Relaxed structures: W5Al2C3

Hydrostatic pressure was applied to W5Al2C3. The atoms and the lattice relaxed at each pressure.

W5Al2C3 (R-3m), at 5 GPa, relaxed in r2SCAN (VASP):
{"group": "R-3m", "cell": {"a": 3.002, "c": 48.16}, "sites": [["Al", "6c", 0, 0, 0.0971], ["C", "3b", 0, 0, 0.5], ["C", "6c", 0, 0, 0.3605], ["W", "3a", 0, 0, 0], ["W", "6c", 0, 0, 0.192], ["W", "6c", 0, 0, 0.2818]]}

W5Al2C3 (R-3m), at 5 GPa, relaxed in PBEsol (Quantum ESPRESSO):
{"group": "R-3m", "cell": {"a": 2.992, "c": 47.881}, "sites": [["Al", "6c", 0, 0, 0.097], ["C", "3b", 0, 0, 0.5], ["C", "6c", 0, 0, 0.3604], ["W", "3a", 0, 0, 0], ["W", "6c", 0, 0, 0.192], ["W", "6c", 0, 0, 0.2819]]}

W5Al2C3 (R-3m), at 10 GPa, relaxed in r2SCAN (VASP):
{"group": "R-3m", "cell": {"a": 2.982, "c": 47.944}, "sites": [["Al", "6c", 0, 0, 0.0971], ["C", "3b", 0, 0, 0.5], ["C", "6c", 0, 0, 0.3606], ["W", "3a", 0, 0, 0], ["W", "6c", 0, 0, 0.1922], ["W", "6c", 0, 0, 0.2814]]}

W5Al2C3 (R-3m), at 10 GPa, relaxed in PBEsol (Quantum ESPRESSO):
{"group": "R-3m", "cell": {"a": 2.973, "c": 47.652}, "sites": [["Al", "6c", 0, 0, 0.097], ["C", "3b", 0, 0, 0.5], ["C", "6c", 0, 0, 0.3605], ["W", "3a", 0, 0, 0], ["W", "6c", 0, 0, 0.1922], ["W", "6c", 0, 0, 0.2816]]}

W5Al2C3 (R-3m), at 15 GPa, relaxed in r2SCAN (VASP):
{"group": "R-3m", "cell": {"a": 2.963, "c": 47.758}, "sites": [["Al", "6c", 0, 0, 0.0971], ["C", "3b", 0, 0, 0.5], ["C", "6c", 0, 0, 0.3607], ["W", "3a", 0, 0, 0], ["W", "6c", 0, 0, 0.1924], ["W", "6c", 0, 0, 0.2811]]}

W5Al2C3 (R-3m), at 15 GPa, relaxed in PBEsol (Quantum ESPRESSO):
{"group": "R-3m", "cell": {"a": 2.954, "c": 47.457}, "sites": [["Al", "6c", 0, 0, 0.097], ["C", "3b", 0, 0, 0.5], ["C", "6c", 0, 0, 0.3607], ["W", "3a", 0, 0, 0], ["W", "6c", 0, 0, 0.1924], ["W", "6c", 0, 0, 0.2812]]}
